Relaxed structures: P63/mmc Ho(0001) on P63mc AlN(0001)A

3 cells of Ho(0001) on 4 of AlN(0001)A, with [01-10] along [11-20]; the film is strained by −0.4% and −0.4% in the plane and +0.4% along its normal. The learned potential PET-MAD placed the film on the substrate, for up to three pairs of terminations. DFT then relaxed up to 6 Å on each side of the interface, with the rest of the substrate held and the rest of the film rigid, and the same atoms of each slab alone.

The interface (Al36Ho15N36), relaxed in r2SCAN+rVV10:
87
Lattice="6.2031 0 0 -3.1016 5.3721 0 0 0 50.4" pbc="T T F"
Al 4.652 2.683 7.639
N 4.652 1.018 8.48
N -0.111 3.517 8.483
N 3.21 3.516 8.482
N 1.548 0.893 8.724
Al 1.549 4.474 8.882
Al 0.085 1.739 9.24
Al 3.015 1.738 9.24
Al -1.552 4.575 9.24
N 1.549 4.475 10.898
N -0.009 1.795 11.104
N 3.11 1.794 11.104
N -1.552 4.465 11.104
Al 4.651 0.88 11.64
Al 0.01 3.589 11.64
Al 3.088 3.586 11.638
Al 1.55 0.893 11.657
N 1.551 0.895 13.534
N 4.652 0.895 13.534
N 0 3.581 13.534
N 3.102 3.581 13.534
Al 0 1.791 14.122
Al 3.102 1.791 14.122
Al -1.551 4.477 14.122
Al 1.551 4.477 14.122
N 0 1.791 16.02
N 3.102 1.791 16.02
N -1.551 4.477 16.02
N 1.551 4.477 16.02
Al 1.551 0.895 16.608
Al 4.652 0.895 16.608
Al 0 3.581 16.608
Al 3.102 3.581 16.608
N 1.551 0.895 18.506
N 4.652 0.895 18.506
N 0 3.581 18.506
N 3.102 3.581 18.506
Al 0 1.791 19.094
Al 3.102 1.791 19.094
Al -1.551 4.477 19.094
Al 1.551 4.477 19.094
N 0 1.791 20.992
N 3.102 1.791 20.992
N -1.551 4.477 20.992
N 1.551 4.477 20.992
Al 1.551 0.895 21.58
Al 4.652 0.895 21.58
Al 0 3.581 21.58
Al 3.102 3.581 21.58
N 1.551 0.895 23.477
N 4.652 0.895 23.477
N 0 3.581 23.477
N 3.102 3.581 23.477
Al -0.002 1.792 24.071
Al 3.104 1.792 24.071
Al -1.551 4.474 24.071
Al 1.551 4.477 24.071
N -0.002 1.793 25.969
N 3.104 1.792 25.969
N -1.551 4.475 25.969
N 1.551 4.477 25.959
Al 1.551 0.896 26.522
Al 4.653 0.883 26.574
Al 0.011 3.588 26.574
Al 3.091 3.587 26.573
N 1.552 0.896 28.43
N 4.654 0.925 28.456
N -0.026 3.569 28.456
N 3.126 3.566 28.454
Al 0.003 1.792 28.988
Al 3.102 1.79 28.99
Al -1.552 4.478 28.99
Ho 1.552 4.477 29.767
Ho 1.552 0.897 31.553
Ho -1.545 2.687 31.559
Ho 5.636 0.838 34.224
Ho 2.554 2.757 34.222
Ho -0.446 4.467 34.229
Ho 1.54 0.883 36.965
Ho 4.641 2.674 36.965
Ho 1.54 4.465 36.965
Ho 5.672 0.876 39.849
Ho 2.57 2.667 39.849
Ho -0.531 4.457 39.849
Ho 1.539 0.87 42.614
Ho 4.64 2.66 42.614
Ho 1.539 4.451 42.614

The strained slab of P63/mmc Ho(0001) alone (Ho15), relaxed in r2SCAN+rVV10:
15
Lattice="6.2031 0 0 -3.1016 5.3721 0 0 0 25.6" pbc="T T F"
Ho 1.542 0.889 7.302
Ho 4.644 2.68 7.304
Ho 1.542 4.471 7.301
Ho -0.514 0.912 10.019
Ho 2.588 2.703 10.019
Ho -0.513 4.493 10.019
Ho 1.549 0.904 12.809
Ho -1.553 2.695 12.809
Ho 1.549 4.486 12.809
Ho 5.681 0.897 15.693
Ho 2.579 2.687 15.693
Ho -0.522 4.478 15.693
Ho 1.548 0.891 18.457
Ho 4.649 2.681 18.457
Ho 1.548 4.472 18.457

The interface (Al36Ho15N36), relaxed in r2SCAN+rVV10:
87
Lattice="6.2031 0 0 -3.1016 5.3721 0 0 0 48" pbc="T T F"
N 1.55 0.866 6.622
N -0.026 3.592 6.622
N 3.122 3.594 6.619
Al -1.552 4.475 7.069
Al 0.213 1.912 7.155
Al 2.885 1.915 7.154
Al 1.548 4.227 7.154
N -0.023 1.776 9.009
N 3.123 1.777 9.008
N -1.551 4.476 9.037
N 1.55 4.501 9.008
Al 1.55 0.866 9.583
Al 4.651 0.894 9.609
Al -0.026 3.595 9.583
Al 3.126 3.595 9.583
N 1.551 0.895 11.48
N 4.652 0.895 11.48
N 0 3.581 11.48
N 3.102 3.581 11.48
Al 0 1.791 12.069
Al 3.102 1.791 12.069
Al -1.551 4.477 12.069
Al 1.551 4.477 12.069
N 0 1.791 13.966
N 3.102 1.791 13.966
N -1.551 4.477 13.966
N 1.551 4.477 13.966
Al 1.551 0.895 14.555
Al 4.652 0.895 14.555
Al 0 3.581 14.555
Al 3.102 3.581 14.555
N 1.551 0.895 16.452
N 4.652 0.895 16.452
N 0 3.581 16.452
N 3.102 3.581 16.452
Al 0 1.791 17.041
Al 3.102 1.791 17.041
Al -1.551 4.477 17.041
Al 1.551 4.477 17.041
N 0 1.791 18.938
N 3.102 1.791 18.938
N -1.551 4.477 18.938
N 1.551 4.477 18.938
Al 1.551 0.895 19.526
Al 4.652 0.895 19.526
Al 0 3.581 19.526
Al 3.102 3.581 19.526
N 1.551 0.895 21.424
N 4.652 0.895 21.424
N 0 3.581 21.424
N 3.102 3.581 21.424
Al 0 1.791 22.012
Al 3.102 1.791 22.012
Al -1.551 4.477 22.012
Al 1.551 4.477 22.012
N 0.018 1.792 23.91
N 3.101 1.788 23.911
N -1.557 4.47 23.92
N 1.545 4.5 23.914
Al 1.56 0.889 24.514
Al 4.665 0.925 24.509
Al 0.006 3.58 24.487
Al 3.08 3.576 24.483
N 1.576 0.858 26.429
N 4.693 0.974 26.417
N 0.014 3.581 26.383
N 3.04 3.572 26.38
Al -1.577 4.404 26.93
Al 1.522 4.563 26.962
Al 0.074 1.816 27.071
Al 3.102 1.794 27.084
N 0.338 1.878 28.942
Ho 1.58 0.221 29.762
Ho 4.641 1.786 29.908
Ho 1.596 3.454 29.86
Ho -0.553 3.67 32.81
Ho 2.558 5.367 32.806
Ho 2.571 1.826 32.852
Ho 1.524 0.054 35.571
Ho 4.626 1.844 35.571
Ho 1.524 3.635 35.571
Ho 5.657 0.046 38.454
Ho 2.555 1.837 38.454
Ho -0.547 3.628 38.454
Ho 1.524 0.04 41.219
Ho 4.625 1.831 41.219
Ho 1.524 3.622 41.219
